Relaxed crystal structures

Sr2Rh2Sn (Fdd2), relaxed in r2SCAN:
{"group": "Fdd2", "cell": {"a": 10.615, "b": 15.857, "c": 5.954}, "sites": [["Sr", "16b", 0.0781, 0.2009, 0], ["Rh", "16b", 0.0856, 0.1285, 0.4977], ["Sn", "8a", 0, 0, 0.2678]]}

SrCo2BeSi (I4mm), relaxed in r2SCAN:
{"group": "I4mm", "cell": {"a": 3.942, "c": 10.499}, "sites": [["Sr", "2a", 0, 0, 0], ["Co", "4b", 0, 0.5, 0.2414], ["Si", "2a", 0, 0, 0.3318], ["Be", "2a", 0, 0, 0.6659]]}

SrCo2BeSi (P4/nmm), relaxed in r2SCAN:
{"group": "P4/nmm", "origin": 2, "cell": {"a": 3.967, "c": 10.244}, "sites": [["Sr", "2c", 0.25, 0.25, 0.2439], ["Be", "2a", 0.75, 0.25, 0], ["Co", "2b", 0.75, 0.25, 0.5], ["Co", "2c", 0.25, 0.25, 0.9245], ["Si", "2c", 0.25, 0.25, 0.6086]]}

Sr2Co2NiSi5 (P4mm), relaxed in r2SCAN:
{"group": "P4mm", "cell": {"a": 4.102, "c": 9.944}, "sites": [["Sr", "1a", 0, 0, 0.235], ["Sr", "1b", 0.5, 0.5, 0.7306], ["Si", "2c", 0.5, 0, -0.011], ["Co", "2c", 0.5, 0, 0.4803], ["Ni", "1b", 0.5, 0.5, 0.0906], ["Si", "1b", 0.5, 0.5, 0.3687], ["Si", "1a", 0, 0, 0.5822], ["Si", "1a", 0, 0, 0.8476]]}

SrTcRhSi2 (P4/nmm), relaxed in PBEsol:
{"group": "P4/nmm", "origin": 2, "cell": {"a": 4.108, "c": 10.493}, "sites": [["Sr", "2c", 0.25, 0.25, 0.2524], ["Tc", "2a", 0.75, 0.25, 0], ["Rh", "2b", 0.75, 0.25, 0.5], ["Si", "2c", 0.25, 0.25, 0.8772], ["Si", "2c", 0.25, 0.25, 0.6155]]}

SrTcRhSi2 (P4/nmm), relaxed in r2SCAN:
{"group": "P4/nmm", "origin": 2, "cell": {"a": 4.142, "c": 10.685}, "sites": [["Sr", "2c", 0.25, 0.25, 0.2529], ["Tc", "2a", 0.75, 0.25, 0], ["Rh", "2b", 0.75, 0.25, 0.5], ["Si", "2c", 0.25, 0.25, 0.8801], ["Si", "2c", 0.25, 0.25, 0.6119]]}

SrReRhSi2 (P4/nmm), relaxed in r2SCAN:
{"group": "P4/nmm", "origin": 2, "cell": {"a": 4.11, "c": 10.748}, "sites": [["Sr", "2c", 0.25, 0.25, 0.2553], ["Re", "2a", 0.75, 0.25, 0], ["Rh", "2b", 0.75, 0.25, 0.5], ["Si", "2c", 0.25, 0.25, 0.876], ["Si", "2c", 0.25, 0.25, 0.6127]]}

SrTcCoSi2 (P4/nmm), relaxed in r2SCAN:
{"group": "P4/nmm", "origin": 2, "cell": {"a": 4.079, "c": 10.605}, "sites": [["Sr", "2c", 0.25, 0.25, 0.2631], ["Tc", "2a", 0.75, 0.25, 0], ["Co", "2b", 0.75, 0.25, 0.5], ["Si", "2c", 0.25, 0.25, 0.8747], ["Si", "2c", 0.25, 0.25, 0.5961]]}

SrTcRhSi2 (I-4m2), relaxed in PBEsol:
{"group": "I-4m2", "cell": {"a": 4.234, "c": 10.01}, "sites": [["Sr", "2a", 0, 0, 0], ["Tc", "2c", 0, 0.5, 0.25], ["Rh", "2d", 0, 0.5, 0.75], ["Si", "4e", 0, 0, 0.3591]]}

SrNiRuB2 (P4/nmm), relaxed in PBEsol:
{"group": "P4/nmm", "origin": 2, "cell": {"a": 3.82, "c": 10.339}, "sites": [["Sr", "2c", 0.25, 0.25, 0.2559], ["Ru", "2a", 0.75, 0.25, 0], ["Ni", "2b", 0.75, 0.25, 0.5], ["B", "2c", 0.25, 0.25, 0.9229], ["B", "2c", 0.25, 0.25, 0.5627]]}

SrNiRuB2 (P4/nmm), relaxed in r2SCAN:
{"group": "P4/nmm", "origin": 2, "cell": {"a": 3.847, "c": 10.479}, "sites": [["Sr", "2c", 0.25, 0.25, 0.2563], ["Ru", "2a", 0.75, 0.25, 0], ["Ni", "2b", 0.75, 0.25, 0.5], ["B", "2c", 0.25, 0.25, 0.9267], ["B", "2c", 0.25, 0.25, 0.561]]}

SrTcRhSi2 (P4/nmm), no spin, relaxed in r2SCAN:
{"group": "P4/nmm", "origin": 2, "cell": {"a": 4.146, "c": 10.636}, "sites": [["Sr", "2c", 0.25, 0.25, 0.2522], ["Tc", "2a", 0.75, 0.25, 0], ["Rh", "2b", 0.75, 0.25, 0.5], ["Si", "2c", 0.25, 0.25, 0.8829], ["Si", "2c", 0.25, 0.25, 0.6124]]}
